Relaxed structures from a DFT study of S on Se's site at the coherent twin boundary on (111) in ZnSe (F-43m)

They can include metastable forms and reference structures, such as a clean host or a free molecule. Learned potentials proposed many of the starting structures, and made any amorphous part.

A guest at one site (SSe119Zn120), relaxed in r2SCAN:
240
Lattice="12.0207 -6.9402 0 0 13.8803 0 0 0 32.7394" pbc="T T T"
Zn 10.021 -3.472 -0.002
Zn 6.007 3.468 -0.002
Zn 2.004 10.414 -0.002
Se 6.013 -3.471 2.445
Se 8.016 -0.002 2.445
Se 10.015 3.469 2.445
Se 0 6.942 2.445
Se 4.007 6.942 2.445
Se 8.012 6.939 2.445
Se 10.025 -3.474 2.454
Se 0 0 2.45
Se 4.007 0 2.45
Se 2.004 3.47 2.45
Se 6.003 3.466 2.454
Se 2.004 10.418 2.454
Zn 8.016 -4.628 3.263
Zn 6.013 -1.158 3.262
Zn 10.02 -1.158 3.263
Zn 2.004 -1.148 3.28
Zn 0.008 2.309 3.28
Zn 3.999 2.309 3.28
Zn 8.012 2.312 3.263
Zn 2.004 5.785 3.262
Zn 6.008 5.782 3.263
Zn 10.016 5.782 3.262
Zn 0 9.256 3.263
Zn 4.008 9.256 3.263
Se 8.016 -4.629 5.717
Se 6.013 -1.158 5.714
Se 10.021 -1.157 5.717
Se 2.004 -1.141 5.738
Se 0.014 2.305 5.738
Se 3.993 2.305 5.738
Se 8.012 2.311 5.717
Se 2.004 5.786 5.714
Se 6.007 5.783 5.717
Se 10.015 5.782 5.714
Se -0.001 9.256 5.717
Se 4.008 9.256 5.717
Zn 10.019 -5.786 6.54
Zn 4.009 -2.311 6.54
Zn 8.017 -2.315 6.537
Zn 6.009 1.154 6.54
Zn 10.018 1.157 6.541
Zn 0.003 4.626 6.54
Zn 4.004 4.626 6.54
Zn 8.012 4.625 6.537
Zn 2.004 8.1 6.537
Zn 6.011 8.097 6.541
Zn -0.001 11.57 6.54
Zn 2.004 1.156 6.63
Se 10.043 -5.785 8.998
Se 3.996 -2.292 8.998
Se 8.018 -2.316 8.996
S 2.004 1.156 8.996
Se 5.986 1.156 8.998
Se 10.017 1.157 9
Se 0.014 4.605 8.998
Se 3.994 4.606 8.998
Se 8.01 4.624 8.996
Se 2.004 8.101 8.996
Se 6.011 8.097 9
Se 0.012 11.589 8.998
Zn 8.028 -4.632 9.812
Zn 6.013 -1.158 9.813
Zn 10.029 -1.166 9.812
Zn 2.004 -1.072 9.782
Zn 0.074 2.27 9.782
Zn 3.933 2.27 9.782
Zn 8 2.308 9.812
Zn 2.004 5.786 9.813
Zn 5.999 5.774 9.812
Zn 10.015 5.782 9.813
Zn 0.002 9.268 9.812
Zn 4.005 9.268 9.812
Se 2.004 -1.142 12.243
Se 0.013 2.306 12.243
Se 3.995 2.306 12.243
Se 8.017 -4.63 12.265
Se 6.011 -1.157 12.267
Se 10.021 -1.158 12.265
Se 8.011 2.31 12.265
Se 2.004 5.784 12.267
Se 6.006 5.782 12.265
Se 10.017 5.783 12.267
Se -0.001 9.258 12.265
Se 4.008 9.258 12.265
Zn 6.014 -3.47 13.083
Zn 10.028 -3.476 13.068
Zn 0.002 0.001 13.081
Zn 4.005 0.001 13.081
Zn 8.016 -0.003 13.083
Zn 2.004 3.467 13.081
Zn 6 3.464 13.068
Zn 10.014 3.47 13.083
Zn 0.002 6.943 13.083
Zn 4.005 6.943 13.083
Zn 8.012 6.937 13.083
Zn 2.004 10.423 13.068
Se 6.012 -3.471 15.537
Se 10.022 -3.473 15.526
Se 0 0 15.534
Se 4.007 0 15.534
Se 8.015 -0.001 15.537
Se 2.003 3.47 15.534
Se 6.006 3.467 15.526
Se 10.016 3.469 15.537
Se 0 6.942 15.537
Se 4.007 6.942 15.537
Se 8.013 6.939 15.537
Se 2.004 10.416 15.526
Zn 10.017 -5.784 16.352
Zn 4.007 -2.314 16.352
Zn 8.019 -2.316 16.35
Zn 2.003 1.157 16.354
Zn 6.01 1.156 16.352
Zn 10.017 1.157 16.356
Zn 0 4.627 16.352
Zn 4.007 4.627 16.352
Zn 8.009 4.624 16.35
Zn 2.003 8.102 16.35
Zn 6.01 8.097 16.355
Zn 0 11.567 16.352
Se 10.017 -5.784 18.807
Se 4.007 -2.313 18.807
Se 8.016 -2.315 18.806
Se 2.003 1.157 18.808
Se 6.01 1.157 18.807
Se 10.017 1.157 18.81
Se 0 4.627 18.807
Se 4.007 4.627 18.807
Se 8.012 4.626 18.806
Se 2.003 8.099 18.806
Se 6.01 8.097 18.81
Se 0 11.567 18.807
Zn 8.014 -4.627 19.627
Zn 2.003 -1.157 19.626
Zn 6.011 -1.158 19.624
Zn 10.018 -1.157 19.627
Zn 0 2.313 19.626
Zn 4.007 2.313 19.626
Zn 8.013 2.313 19.627
Zn 2.003 5.785 19.624
Zn 6.01 5.783 19.627
Zn 10.016 5.783 19.624
Zn 0 9.254 19.627
Zn 4.007 9.254 19.627
Se 8.014 -4.627 22.081
Se 2.003 -1.157 22.081
Se 6.011 -1.157 22.079
Se 10.017 -1.157 22.081
Se 0 2.313 22.081
Se 4.007 2.313 22.081
Se 8.013 2.313 22.081
Se 2.003 5.784 22.079
Se 6.01 5.783 22.081
Se 10.017 5.783 22.079
Se 0 9.254 22.081
Se 4.007 9.254 22.081
Zn 6.01 -3.47 22.905
Zn 10.017 -3.47 22.905
Zn -0.001 0 22.905
Zn 4.007 -0.001 22.905
Zn 8.014 -0.001 22.905
Zn 2.003 3.47 22.905
Zn 6.01 3.47 22.905
Zn 10.017 3.47 22.905
Zn 0 6.94 22.905
Zn 4.006 6.94 22.905
Zn 8.014 6.94 22.905
Zn 2.003 10.41 22.905
Se 6.011 -3.47 25.365
Se 10.017 -3.47 25.365
Se 0 0 25.365
Se 4.007 0 25.365
Se 8.014 0 25.365
Se 2.003 3.47 25.365
Se 6.01 3.47 25.365
Se 10.017 3.47 25.365
Se 0 6.94 25.365
Se 4.007 6.94 25.365
Se 8.014 6.94 25.365
Se 2.003 10.41 25.365
Zn 8.014 -4.627 26.186
Zn 2.003 -1.157 26.186
Zn 6.011 -1.157 26.187
Zn 10.018 -1.157 26.186
Zn 0 2.313 26.186
Zn 4.007 2.313 26.186
Zn 8.014 2.313 26.186
Zn 2.003 5.784 26.187
Zn 6.01 5.783 26.186
Zn 10.017 5.783 26.187
Zn 0 9.254 26.186
Zn 4.007 9.254 26.186
Se 8.014 -4.627 28.64
Se 2.003 -1.157 28.64
Se 6.011 -1.157 28.641
Se 10.018 -1.157 28.64
Se 0 2.313 28.64
Se 4.007 2.313 28.64
Se 8.013 2.313 28.64
Se 2.003 5.784 28.641
Se 6.01 5.783 28.64
Se 10.017 5.783 28.641
Se 0 9.254 28.64
Se 4.007 9.254 28.64
Zn 10.018 -5.784 29.459
Zn 4.007 -2.313 29.459
Zn 8.015 -2.314 29.459
Zn 2.004 1.156 29.459
Zn 6.01 1.156 29.459
Zn 10.017 1.156 29.457
Zn 0 4.626 29.459
Zn 4.007 4.626 29.459
Zn 8.013 4.626 29.459
Zn 2.004 8.098 29.459
Zn 6.01 8.097 29.457
Zn 0 11.567 29.459
Se 10.018 -5.784 31.914
Se 4.007 -2.313 31.914
Se 8.017 -2.315 31.914
Se 2.004 1.156 31.914
Se 6.01 1.156 31.914
Se 10.017 1.156 31.911
Se 0.001 4.626 31.914
Se 4.006 4.626 31.914
Se 8.011 4.625 31.914
Se 2.004 8.1 31.914
Se 6.01 8.097 31.911
Se 0 11.567 31.914
Zn 6.012 -3.471 32.73
Zn 0.001 0 32.734
Zn 4.006 0 32.734
Zn 8.015 -0.001 32.73
Zn 2.004 3.469 32.734
Zn 10.016 3.47 32.73
Zn 0.001 6.941 32.73
Zn 4.007 6.941 32.73
Zn 8.013 6.939 32.73

A guest at one site (SSe119Zn120), relaxed in r2SCAN:
240
Lattice="12.0207 -6.9402 0 0 13.8803 0 0 0 32.7394" pbc="T T T"
Zn 4.007 0.01 0.008
Zn 2.012 3.465 0.008
Zn 6.002 3.465 0.008
Se 6.011 -3.468 2.446
Se 10.019 -3.471 2.446
Se 0.001 0.001 2.444
Se 8.013 0.001 2.444
Se 10.017 3.469 2.446
Se 0.002 6.94 2.446
Se 4.007 6.94 2.444
Se 8.012 6.94 2.446
Se 2.003 10.412 2.446
Se 4.007 0.017 2.466
Se 2.019 3.461 2.466
Se 5.996 3.462 2.466
Zn 8.014 -4.627 3.265
Zn 2.006 -1.156 3.262
Zn 6.008 -1.156 3.262
Zn 10.017 -1.156 3.259
Zn 0.002 2.315 3.262
Zn 8.012 2.315 3.262
Zn 2.004 5.781 3.262
Zn 6.011 5.781 3.262
Zn 10.018 5.784 3.259
Zn 0 9.254 3.265
Zn 4.007 9.253 3.259
Zn 4.007 2.314 3.355
Se 8.014 -4.627 5.718
Se 10.015 -1.155 5.711
Se 2.015 -1.134 5.714
Se 6 -1.134 5.714
Se 0.026 2.312 5.714
S 4.008 2.313 5.716
Se 7.989 2.312 5.714
Se 2.018 5.762 5.714
Se 5.997 5.763 5.714
Se 10.021 5.785 5.712
Se 0.001 9.254 5.718
Se 4.007 9.251 5.712
Zn 10.031 -5.78 6.533
Zn 4.007 -2.314 6.529
Zn 8.005 -2.303 6.533
Zn 2.078 1.2 6.506
Zn 5.937 1.199 6.506
Zn 10.004 1.161 6.533
Zn 4.007 4.541 6.506
Zn -0.001 4.627 6.529
Zn 8.015 4.627 6.529
Zn 2.008 8.083 6.533
Zn 6.007 8.083 6.533
Zn 0.01 11.577 6.533
Se 10.021 -5.782 8.992
Se 8.011 -2.311 8.992
Se 12.019 -2.312 8.989
Se 2.016 1.164 8.973
Se 5.998 1.164 8.973
Se 10.014 1.158 8.992
Se 4.007 4.612 8.973
Se 8.017 4.628 8.989
Se 2.004 8.093 8.992
Se 6.011 8.093 8.992
Se 0.004 11.569 8.992
Se 4.007 11.564 8.989
Zn 8.014 -4.627 9.809
Zn 10.016 -1.156 9.811
Zn 2.008 -1.149 9.802
Zn 6.006 -1.149 9.802
Zn 0.009 2.313 9.802
Zn 4.007 2.314 9.825
Zn 8.006 2.313 9.802
Zn 2.008 5.776 9.802
Zn 6.006 5.776 9.802
Zn 10.019 5.785 9.811
Zn 0 9.254 9.809
Zn 4.007 9.251 9.811
Se 8.014 -4.627 12.263
Se 2.004 -1.154 12.258
Se 6.01 -1.154 12.258
Se 10.018 -1.157 12.264
Se 0.003 2.313 12.258
Se 4.007 2.314 12.272
Se 8.011 2.312 12.258
Se 2.006 5.782 12.258
Se 6.008 5.782 12.258
Se 10.017 5.783 12.264
Se 0 9.254 12.263
Se 4.007 9.254 12.264
Zn 6.011 -3.467 13.079
Zn 10.02 -3.472 13.079
Zn 0.001 0 13.081
Zn 4.007 -0.002 13.084
Zn 8.013 0 13.081
Zn 2.002 3.471 13.084
Zn 6.012 3.471 13.084
Zn 10.015 3.469 13.079
Zn 0.003 6.939 13.079
Zn 4.007 6.94 13.08
Zn 8.011 6.939 13.079
Zn 2.003 10.413 13.079
Se 6.011 -3.469 15.534
Se 10.018 -3.47 15.534
Se 0 0 15.535
Se 4.007 -0.001 15.538
Se 8.014 0 15.535
Se 2.003 3.471 15.538
Se 6.011 3.471 15.538
Se 10.017 3.47 15.534
Se 0.001 6.94 15.534
Se 4.007 6.94 15.535
Se 8.013 6.94 15.534
Se 2.004 10.411 15.534
Zn 10.017 -5.784 16.353
Zn 4.007 -2.314 16.355
Zn 8.014 -2.314 16.353
Zn 2.003 1.157 16.355
Zn 6.011 1.157 16.355
Zn 10.018 1.157 16.353
Zn -0.001 4.627 16.355
Zn 4.007 4.627 16.355
Zn 8.015 4.627 16.355
Zn 2.004 8.098 16.353
Zn 6.01 8.098 16.353
Zn 0 11.567 16.353
Se 10.017 -5.783 18.808
Se 4.007 -2.314 18.81
Se 8.014 -2.313 18.808
Se 2.003 1.157 18.81
Se 6.01 1.157 18.81
Se 10.017 1.157 18.808
Se 0 4.627 18.81
Se 4.007 4.627 18.81
Se 8.014 4.627 18.81
Se 2.003 8.097 18.808
Se 6.01 8.097 18.808
Se 0 11.567 18.808
Zn 8.014 -4.627 19.628
Zn 2.003 -1.157 19.628
Zn 6.011 -1.157 19.628
Zn 10.017 -1.156 19.628
Zn 0 2.313 19.628
Zn 4.007 2.313 19.629
Zn 8.014 2.313 19.628
Zn 2.003 5.784 19.628
Zn 6.01 5.784 19.628
Zn 10.018 5.784 19.628
Zn 0 9.254 19.628
Zn 4.007 9.253 19.628
Se 8.014 -4.627 22.082
Se 2.003 -1.156 22.083
Se 6.01 -1.156 22.083
Se 10.017 -1.156 22.083
Se 0 2.313 22.083
Se 4.007 2.313 22.083
Se 8.014 2.313 22.083
Se 2.004 5.784 22.083
Se 6.01 5.784 22.083
Se 10.017 5.784 22.083
Se 0 9.254 22.082
Se 4.007 9.253 22.083
Zn 6.01 -3.47 22.907
Zn 10.017 -3.47 22.907
Zn 0 0 22.908
Zn 4.007 0 22.907
Zn 8.014 0 22.908
Zn 2.003 3.47 22.907
Zn 6.01 3.47 22.907
Zn 10.017 3.47 22.907
Zn 0 6.94 22.907
Zn 4.007 6.94 22.908
Zn 8.014 6.94 22.907
Zn 2.003 10.41 22.907
Se 6.01 -3.469 25.367
Se 10.018 -3.47 25.367
Se -0.001 0 25.369
Se 4.007 0 25.367
Se 8.014 0 25.369
Se 2.003 3.47 25.367
Se 6.01 3.47 25.367
Se 10.017 3.47 25.367
Se 0 6.94 25.367
Se 4.007 6.941 25.369
Se 8.013 6.94 25.367
Se 2.003 10.411 25.367
Zn 8.014 -4.627 26.187
Zn 2.003 -1.156 26.189
Zn 6.01 -1.156 26.189
Zn 10.018 -1.157 26.189
Zn 0 2.314 26.189
Zn 4.007 2.314 26.188
Zn 8.014 2.314 26.189
Zn 2.004 5.783 26.189
Zn 6.01 5.783 26.189
Zn 10.016 5.783 26.189
Zn 0 9.254 26.187
Zn 4.007 9.255 26.189
Se 8.014 -4.627 28.64
Se 2.003 -1.156 28.643
Se 6.01 -1.156 28.643
Se 10.02 -1.158 28.643
Se 0 2.313 28.643
Se 4.007 2.314 28.642
Se 8.013 2.313 28.643
Se 2.004 5.784 28.643
Se 6.01 5.784 28.643
Se 10.014 5.782 28.643
Se 0 9.254 28.64
Se 4.007 9.257 28.643
Zn 10.017 -5.784 29.459
Zn 4.007 -2.31 29.466
Zn 8.015 -2.313 29.459
Zn 2.004 1.157 29.462
Zn 6.01 1.157 29.462
Zn 10.018 1.156 29.459
Zn 0.003 4.625 29.466
Zn 4.007 4.626 29.462
Zn 8.011 4.625 29.466
Zn 2.004 8.098 29.459
Zn 6.01 8.098 29.459
Zn -0.001 11.567 29.459
Se 4.007 -2.305 31.922
Se 8.016 -2.314 31.913
Se 2.004 1.157 31.917
Se 6.01 1.157 31.917
Se 10.019 1.156 31.913
Se 0.007 4.623 31.922
Se 4.007 4.627 31.917
Se 8.007 4.623 31.922
Se 12.019 4.626 31.913
Se 2.004 8.099 31.913
Se 6.01 8.099 31.913
Se 10.016 8.096 31.913
Zn 6.011 -3.468 32.731
Zn 10.019 -3.471 32.731
Zn -0.001 0 32.731
Zn 8.015 0 32.731
Zn 10.016 3.469 32.731
Zn 0.002 6.94 32.731
Zn 4.007 6.942 32.731
Zn 8.012 6.94 32.731
Zn 2.003 10.412 32.731

A guest at one site (SSe119Zn120), relaxed in r2SCAN:
240
Lattice="12.0207 -6.9402 0 0 13.8803 0 0 0 32.7394" pbc="T T T"
Se 6.011 -3.469 2.446
Se 10.019 -3.472 2.446
Se 0 -0.001 2.446
Se 4.007 -0.001 2.446
Se 8.015 -0.001 2.446
Se 2.004 3.469 2.446
Se 6.011 3.469 2.446
Se 10.016 3.468 2.446
Se 0.002 6.939 2.446
Se 4.007 6.94 2.446
Se 8.012 6.939 2.446
Se 2.004 10.411 2.446
Zn 8.014 -4.628 3.263
Zn 2.004 -1.155 3.267
Zn 6.011 -1.155 3.267
Zn 10.018 -1.158 3.263
Zn 0.002 2.311 3.267
Zn 4.007 2.313 3.263
Zn 8.013 2.311 3.267
Zn 2.006 5.782 3.267
Zn 6.009 5.782 3.267
Zn 10.017 5.782 3.263
Zn 0 9.253 3.263
Zn 4.007 9.254 3.263
Se 8.014 -4.628 5.717
Se 2.004 -1.153 5.722
Se 6.011 -1.153 5.722
Se 10.018 -1.158 5.717
Se 0.005 2.31 5.722
Se 4.007 2.313 5.718
Se 8.01 2.31 5.722
Se 2.008 5.78 5.722
Se 6.007 5.78 5.722
Se 10.017 5.782 5.717
Se 0.001 9.253 5.717
Se 4.008 9.253 5.717
Zn 10.018 -5.784 6.54
Zn 4.008 -2.314 6.541
Zn 8.014 -2.314 6.54
Zn 10.017 1.156 6.54
Zn 0.001 4.626 6.541
Zn 8.014 4.626 6.541
Zn 2.004 8.096 6.54
Zn 6.011 8.095 6.54
Zn 0.001 11.567 6.54
Zn 2.011 1.16 6.555
Zn 6.004 1.16 6.555
Zn 4.007 4.618 6.555
Se 10.019 -5.784 9
Se 4.008 -2.313 8.999
Se 8.014 -2.313 8.999
Se 2.019 1.165 9.019
Se 5.996 1.165 9.019
Se 10.017 1.157 8.999
Se 0.002 4.626 8.999
Se 4.008 4.609 9.019
Se 8.014 4.626 8.999
Se 2.004 8.095 8.999
Se 6.011 8.095 8.999
Se 0.002 11.567 8.999
Zn 8.014 -4.627 9.819
Zn 2.003 -1.155 9.818
Zn 6.012 -1.155 9.818
Zn 10.019 -1.158 9.816
Zn 0.002 2.311 9.818
Zn 8.013 2.311 9.818
Zn 2.007 5.783 9.818
Zn 6.008 5.782 9.818
Zn 10.017 5.782 9.816
Zn 0.001 9.253 9.819
Zn 4.007 9.254 9.816
Zn 4.007 2.313 9.908
Se 8.014 -4.627 12.272
Se 10.021 -1.158 12.269
Se 2.017 -1.136 12.269
Se 5.998 -1.136 12.269
Se 0.025 2.314 12.27
S 4.008 2.313 12.268
Se 7.99 2.314 12.269
Se 2.016 5.761 12.27
Se 5.999 5.761 12.269
Se 10.015 5.782 12.269
Se 0 9.253 12.272
Se 4.007 9.257 12.269
Zn 6.008 -3.457 13.083
Zn 10.031 -3.475 13.083
Zn 0 -0.001 13.082
Zn 8.015 -0.001 13.082
Zn 4.007 0.085 13.053
Zn 2.078 3.427 13.053
Zn 5.937 3.427 13.053
Zn 10.004 3.465 13.083
Zn 0.011 6.931 13.082
Zn 4.007 6.941 13.082
Zn 8.003 6.931 13.083
Zn 2.006 10.424 13.083
Se 6.011 -3.466 15.536
Se 10.021 -3.473 15.536
Se 0 0 15.537
Se 4.007 0.015 15.514
Se 8.014 0 15.537
Se 2.017 3.463 15.514
Se 5.998 3.463 15.514
Se 10.015 3.467 15.536
Se 0.004 6.939 15.536
Se 4.007 6.94 15.537
Se 8.01 6.939 15.536
Se 2.003 10.414 15.536
Zn 4.007 -2.301 16.339
Zn 0.011 4.62 16.339
Zn 8.003 4.621 16.339
Zn 8.017 -2.313 16.354
Zn 2.006 1.158 16.353
Zn 6.009 1.158 16.352
Zn 10.019 1.154 16.353
Zn 4.007 4.624 16.353
Zn 12.018 4.627 16.354
Zn 2.006 8.1 16.353
Zn 6.008 8.099 16.354
Zn 10.016 8.094 16.354
Se 4.007 -2.308 18.797
Se 8.016 -2.314 18.807
Se 2.004 1.157 18.806
Se 6.01 1.157 18.806
Se 10.019 1.156 18.807
Se 0.005 4.624 18.797
Se 4.007 4.626 18.806
Se 8.009 4.624 18.797
Se 12.019 4.626 18.808
Se 2.004 8.098 18.807
Se 6.01 8.099 18.808
Se 10.016 8.096 18.807
Zn 8.014 -4.627 19.626
Zn 2.003 -1.157 19.623
Zn 6.011 -1.157 19.623
Zn 10.022 -1.159 19.621
Zn 0 2.313 19.623
Zn 4.007 2.313 19.625
Zn 8.014 2.313 19.623
Zn 2.004 5.784 19.623
Zn 6.01 5.784 19.623
Zn 10.012 5.781 19.621
Zn 0 9.254 19.626
Zn 4.007 9.259 19.621
Se 8.014 -4.627 22.08
Se 2.004 -1.157 22.078
Se 6.01 -1.157 22.078
Se 10.019 -1.158 22.076
Se 0 2.313 22.078
Se 4.007 2.313 22.079
Se 8.014 2.313 22.078
Se 2.003 5.783 22.078
Se 6.01 5.783 22.078
Se 10.016 5.782 22.076
Se 0 9.253 22.08
Se 4.007 9.255 22.076
Zn 6.01 -3.47 22.903
Zn 10.018 -3.47 22.903
Zn -0.001 -0.001 22.901
Zn 4.007 0 22.903
Zn 8.015 -0.001 22.901
Zn 2.003 3.47 22.903
Zn 6.01 3.47 22.903
Zn 10.017 3.47 22.903
Zn 0 6.94 22.903
Zn 4.007 6.941 22.901
Zn 8.014 6.94 22.903
Zn 2.004 10.411 22.903
Se 6.01 -3.47 25.363
Se 10.017 -3.47 25.363
Se 0 0 25.362
Se 4.007 0 25.363
Se 8.014 0 25.362
Se 2.003 3.47 25.363
Se 6.011 3.47 25.363
Se 10.017 3.47 25.363
Se 0 6.94 25.363
Se 4.007 6.94 25.362
Se 8.014 6.94 25.363
Se 2.004 10.41 25.363
Zn 8.014 -4.627 26.184
Zn 2.003 -1.157 26.184
Zn 6.011 -1.157 26.184
Zn 10.017 -1.157 26.184
Zn 0 2.313 26.184
Zn 4.007 2.313 26.184
Zn 8.014 2.313 26.184
Zn 2.004 5.783 26.184
Zn 6.01 5.783 26.184
Zn 10.017 5.783 26.184
Zn 0 9.253 26.184
Zn 4.007 9.253 26.184
Se 8.014 -4.627 28.638
Se 2.003 -1.157 28.638
Se 6.011 -1.157 28.638
Se 10.017 -1.157 28.638
Se 0 2.313 28.638
Se 4.007 2.313 28.638
Se 8.014 2.313 28.638
Se 2.004 5.783 28.638
Se 6.01 5.783 28.638
Se 10.017 5.783 28.638
Se 0 9.253 28.638
Se 4.007 9.253 28.638
Zn 10.017 -5.784 29.457
Zn 4.007 -2.314 29.456
Zn 8.014 -2.314 29.457
Zn 2.004 1.156 29.457
Zn 6.011 1.156 29.457
Zn 10.018 1.156 29.457
Zn 0 4.626 29.456
Zn 4.007 4.626 29.457
Zn 8.014 4.626 29.456
Zn 2.004 8.096 29.457
Zn 6.011 8.097 29.457
Zn 0 11.566 29.457
Se 10.017 -5.785 31.912
Se 4.007 -2.314 31.911
Se 8.015 -2.314 31.912
Se 2.004 1.156 31.912
Se 6.011 1.156 31.912
Se 10.018 1.156 31.912
Se 0 4.626 31.911
Se 4.007 4.626 31.912
Se 8.014 4.626 31.911
Se 2.004 8.097 31.912
Se 6.01 8.097 31.912
Se 0 11.566 31.912
Zn 6.011 -3.47 32.731
Zn 10.018 -3.471 32.731
Zn 0 -0.001 32.73
Zn 4.007 -0.001 32.731
Zn 8.014 -0.001 32.73
Zn 2.004 3.469 32.73
Zn 6.011 3.469 32.73
Zn 10.017 3.469 32.731
Zn 0.001 6.939 32.731
Zn 4.007 6.94 32.73
Zn 8.013 6.939 32.731
Zn 2.004 10.41 32.731
